Relaxed structures: Fd-3m Si(100) on P21/c La2Si2O7(011)

6 cells of Si(100) on 1 of La2Si2O7(011), with [001] along [100]; the film is strained by −0.1% and −3.2% in the plane and +1.5% along its normal. The learned potential PET-MAD placed the film on the substrate, for up to three pairs of terminations. DFT then relaxed up to 6 Å on each side of the interface, with the rest of the substrate held and the rest of the film rigid, and the same atoms of each slab alone.

The interface (H12La24O84Si126), relaxed in r2SCAN+rVV10:
246
Lattice="5.4243 0 0 -0.0936 15.7818 0 0 0 60.48" pbc="T T F"
La 4.159 8.813 7.215
La 4.361 2.788 7.421
O 2.598 10.458 7.432
O 1.254 2.454 7.648
O -0.059 10.707 7.791
O 0.51 7.665 7.874
O 4.003 0.796 8.033
La 3.93 12.674 8.424
Si 1.398 10.665 8.525
O 2.923 4.249 8.619
O 0.158 4.462 8.691
O 3.037 7.548 8.739
Si 1.486 3.535 8.823
O 5.3 14.545 9.099
Si 1.482 7.847 9.165
O 1.75 12.05 9.257
Si 4.056 15.571 9.281
O 2.789 14.564 9.414
O 1.398 9.43 9.595
La 4.201 5.778 10.066
O 1.453 2.929 10.366
O 0.997 6.945 10.398
O 4.534 12.316 10.511
O 4.272 0.711 10.629
La 1.281 13.653 11.005
O 3.96 10.018 11.585
Si 1.524 3.777 11.753
O 2.748 4.847 11.751
O 3.736 7.356 11.838
Si 4.138 11.605 11.898
O 0.158 4.639 12.032
Si 4.211 0.273 12.18
O -0.082 15.005 12.529
Si 3.972 8.756 12.575
O 2.79 12.223 12.564
O 2.753 15.262 12.606
La 1.401 6.818 12.73
O -0.044 11.924 12.894
O 1.871 2.879 13.044
O 4.497 1.539 13.135
O 5.337 8.669 13.47
O 2.748 8.839 13.678
La 4.075 3.812 13.869
La 1.358 0.878 14.028
La 4.066 13.662 14.302
La 1.349 10.728 14.461
O 2.677 5.701 14.653
O 0.087 5.87 14.86
O 0.927 13.001 15.196
O 3.553 11.661 15.287
O 0.044 2.616 15.436
La 4.023 7.722 15.601
O 2.578 15.059 15.725
O 2.634 2.317 15.767
Si 1.452 5.784 15.756
O -0.011 15.317 15.801
Si 1.214 14.267 16.15
O 5.299 9.881 16.258
Si 1.278 2.92 16.449
O 1.738 7.153 16.556
Si 3.943 10.743 16.552
O 2.71 9.691 16.661
O 1.448 4.509 16.757
La 4.108 0.986 17.241
O 1.217 13.835 17.713
O 0.888 2.108 17.784
O 4.537 7.585 17.827
O 4.113 11.64 17.898
La 1.317 8.707 18.369
O 2.715 0.002 18.949
O 3.976 5.184 18.853
O 3.686 2.54 19.055
Si 1.388 14.732 19.059
Si 4.147 6.773 19.162
O 0.031 15.594 19.353
Si 4.117 11.208 19.461
O 2.79 7.377 19.844
O 5.342 10.158 19.81
Si 3.973 3.909 19.855
O 2.753 10.415 19.886
La 1.401 1.971 20.01
O 5.38 7.077 20.174
O 1.778 13.814 20.324
O 4.404 12.474 20.415
O 5.337 3.823 20.75
O 2.748 3.993 20.958
La 3.982 14.747 21.149
La 1.264 11.813 21.308
La 4.066 8.816 21.582
La 1.349 5.881 21.741
O 2.677 0.854 21.933
O 0.087 1.024 22.14
O 0.927 8.154 22.476
O 3.553 6.814 22.567
O -0.049 13.551 22.716
La 4.023 2.875 22.881
Si 1.448 0.931 23.019
O 2.578 10.213 23.005
O -0.011 10.47 23.069
O 2.541 13.217 23.072
Si 1.212 9.421 23.421
O 5.266 5.112 23.676
Si 1.192 13.852 23.727
O 1.697 2.333 23.77
O 2.68 4.845 23.915
Si 3.875 5.944 23.895
O 1.383 15.451 24.027
La 4.036 11.783 24.631
O 1.149 8.933 24.951
O 4.47 2.611 25.062
O 0.836 13.106 25.113
O 3.839 6.829 25.305
La 1.208 3.82 25.558
O 4.396 0.232 26.29
O 2.541 10.769 26.289
Si 4.145 1.856 26.436
Si 1.259 9.758 26.354
O 3.717 13.371 26.448
O 0.035 10.807 26.556
Si 3.857 6.153 26.79
O 2.629 2.139 26.912
O 5.258 5.399 26.938
O 2.528 5.293 27.034
La 1.4 12.652 27.247
Si 3.867 14.758 27.216
O 5.328 2.394 27.401
O 1.308 8.601 27.497
O 2.485 15.014 28.001
O 3.814 7.192 28.16
O 5.158 14.697 28.338
La 1.15 6.623 28.367
La 1.343 1.105 28.513
Si 3.843 7.685 29.805
Si 3.372 12.496 29.874
Si 0.05 9.414 30.013
Si 5.018 14.233 29.999
Si 3.701 2.31 30.19
Si 5.358 3.926 30.157
Si 1.854 8.411 31.126
Si 1.667 13.559 31.131
Si 4.483 5.818 31.206
Si 4.504 0.397 31.273
Si 1.793 3.112 31.321
Si 4.436 11.031 31.327
Si 3.124 4.511 32.631
Si 0.531 7.035 32.556
Si 3.109 9.678 32.647
Si 2.943 14.927 32.594
Si 0.487 1.683 32.655
Si 0.432 12.279 32.654
Si 4.509 3.097 33.945
Si 1.768 5.738 34.044
Si 4.512 8.327 33.953
Si 1.751 10.971 34.041
Si 4.416 13.62 33.95
Si 1.822 0.447 34.066
Si 3.161 1.772 35.384
Si 0.433 4.402 35.384
Si 3.13 7.032 35.384
Si 0.402 9.662 35.384
Si 3.098 12.293 35.384
Si 0.371 14.923 35.384
Si 4.525 0.456 36.758
Si 1.797 3.086 36.758
Si 4.494 5.717 36.758
Si 1.766 8.347 36.758
Si 4.463 10.977 36.758
Si 1.735 13.608 36.758
Si 0.449 1.772 38.141
Si 3.145 4.402 38.141
Si 0.417 7.032 38.141
Si 3.114 9.662 38.141
Si 0.386 12.293 38.141
Si 3.083 14.923 38.141
Si 1.813 0.456 39.514
Si 4.509 3.086 39.514
Si 1.782 5.717 39.514
Si 4.478 8.347 39.514
Si 1.75 10.977 39.514
Si 4.447 13.608 39.514
Si 3.161 1.772 40.897
Si 0.433 4.402 40.897
Si 3.13 7.032 40.897
Si 0.402 9.662 40.897
Si 3.098 12.293 40.897
Si 0.371 14.923 40.897
Si 4.525 0.456 42.271
Si 1.797 3.086 42.271
Si 4.494 5.717 42.271
Si 1.766 8.347 42.271
Si 4.463 10.977 42.271
Si 1.735 13.608 42.271
Si 0.449 1.772 43.654
Si 3.145 4.402 43.654
Si 0.417 7.032 43.654
Si 3.114 9.662 43.654
Si 0.386 12.293 43.654
Si 3.083 14.923 43.654
Si 1.813 0.456 45.028
Si 4.509 3.086 45.028
Si 1.782 5.717 45.028
Si 4.478 8.347 45.028
Si 1.75 10.977 45.028
Si 4.447 13.608 45.028
Si 3.161 1.772 46.41
Si 0.433 4.402 46.41
Si 3.13 7.032 46.41
Si 0.402 9.662 46.41
Si 3.098 12.293 46.41
Si 0.371 14.923 46.41
Si 4.528 0.46 47.78
Si 1.8 3.091 47.78
Si 4.497 5.721 47.78
Si 1.769 8.351 47.78
Si 4.465 10.981 47.78
Si 1.738 13.612 47.78
Si 0.469 1.758 49.16
Si 3.166 4.389 49.16
Si 0.438 7.019 49.16
Si 3.135 9.649 49.16
Si 0.407 12.28 49.16
Si 3.103 14.91 49.16
Si 1.837 0.443 50.529
Si 4.534 3.074 50.529
Si 1.806 5.704 50.529
Si 4.502 8.334 50.529
Si 1.775 10.965 50.529
Si 4.471 13.595 50.529
Si 2.954 1.996 51.844
Si 0.226 4.627 51.844
Si 2.923 7.257 51.844
Si 0.195 9.887 51.844
Si 2.892 12.518 51.844
Si 0.164 15.148 51.844
H 4.659 0.421 52.056
H 1.931 3.051 52.056
H 4.627 5.681 52.056
H 1.9 8.312 52.056
H 4.596 10.942 52.056
H 1.868 13.572 52.056
H 3.322 1.596 53.225
H 0.594 4.226 53.225
H 3.291 6.856 53.225
H 0.563 9.486 53.225
H 3.259 12.117 53.225
H 0.531 14.747 53.225

The strained slab of Fd-3m Si(100) alone (H12Si102), relaxed in r2SCAN+rVV10:
114
Lattice="5.4243 0 0 -0.0936 15.7818 0 0 0 38.4" pbc="T T F"
Si 3.596 2.101 7.47
Si 3.566 7.361 7.47
Si 3.533 12.622 7.47
Si 5.19 3.645 8.14
Si 5.16 8.906 8.14
Si 5.127 14.167 8.14
Si 4.476 0.457 8.917
Si 1.884 2.981 8.861
Si 4.446 5.717 8.917
Si 1.853 8.241 8.861
Si 4.414 10.978 8.917
Si 1.821 13.502 8.861
Si 0.494 1.682 10.294
Si 3.047 4.425 10.304
Si 0.463 6.943 10.294
Si 3.016 9.686 10.304
Si 0.431 12.204 10.294
Si 2.985 14.946 10.304
Si 4.493 3.064 11.621
Si 4.462 8.325 11.621
Si 4.431 13.586 11.621
Si 1.798 0.437 11.749
Si 1.767 5.697 11.749
Si 1.736 10.958 11.749
Si 3.149 1.746 13.068
Si 0.422 4.377 13.068
Si 3.118 7.007 13.068
Si 0.39 9.637 13.068
Si 3.087 12.268 13.068
Si 0.359 14.898 13.068
Si 4.514 0.431 14.442
Si 1.786 3.061 14.442
Si 4.482 5.692 14.442
Si 1.755 8.322 14.442
Si 4.451 10.952 14.442
Si 1.723 13.583 14.442
Si 0.437 1.746 15.825
Si 3.134 4.377 15.825
Si 0.406 7.007 15.825
Si 3.103 9.637 15.825
Si 0.375 12.268 15.825
Si 3.071 14.898 15.825
Si 1.801 0.431 17.198
Si 4.498 3.061 17.198
Si 1.77 5.692 17.198
Si 4.467 8.322 17.198
Si 1.739 10.952 17.198
Si 4.436 13.583 17.198
Si 3.149 1.746 18.581
Si 0.422 4.377 18.581
Si 3.118 7.007 18.581
Si 0.39 9.637 18.581
Si 3.087 12.268 18.581
Si 0.359 14.898 18.581
Si 4.514 0.431 19.955
Si 1.786 3.061 19.955
Si 4.482 5.692 19.955
Si 1.755 8.322 19.955
Si 4.451 10.952 19.955
Si 1.723 13.583 19.955
Si 0.437 1.746 21.338
Si 3.134 4.377 21.338
Si 0.406 7.007 21.338
Si 3.103 9.637 21.338
Si 0.375 12.268 21.338
Si 3.071 14.898 21.338
Si 1.801 0.431 22.711
Si 4.498 3.061 22.711
Si 1.77 5.692 22.711
Si 4.467 8.322 22.711
Si 1.739 10.952 22.711
Si 4.436 13.583 22.711
Si 3.149 1.746 24.094
Si 0.422 4.377 24.094
Si 3.118 7.007 24.094
Si 0.39 9.637 24.094
Si 3.087 12.268 24.094
Si 0.359 14.898 24.094
Si 4.516 0.435 25.463
Si 1.789 3.066 25.463
Si 4.485 5.696 25.463
Si 1.757 8.326 25.463
Si 4.454 10.956 25.463
Si 1.726 13.587 25.463
Si 0.458 1.733 26.843
Si 3.154 4.364 26.843
Si 0.427 6.994 26.843
Si 3.123 9.624 26.843
Si 0.396 12.255 26.843
Si 3.092 14.885 26.843
Si 1.826 0.418 28.213
Si 4.522 3.049 28.213
Si 1.794 5.679 28.213
Si 4.491 8.309 28.213
Si 1.763 10.94 28.213
Si 4.46 13.57 28.213
Si 2.943 1.971 29.528
Si 0.215 4.602 29.528
Si 2.911 7.232 29.528
Si 0.184 9.862 29.528
Si 2.88 12.493 29.528
Si 0.152 15.123 29.528
H 4.647 0.396 29.74
H 1.919 3.026 29.74
H 4.616 5.656 29.74
H 1.888 8.287 29.74
H 4.585 10.917 29.74
H 1.857 13.547 29.74
H 3.31 1.571 30.909
H 0.583 4.201 30.909
H 3.279 6.831 30.909
H 0.551 9.461 30.909
H 3.248 12.092 30.909
H 0.52 14.722 30.909
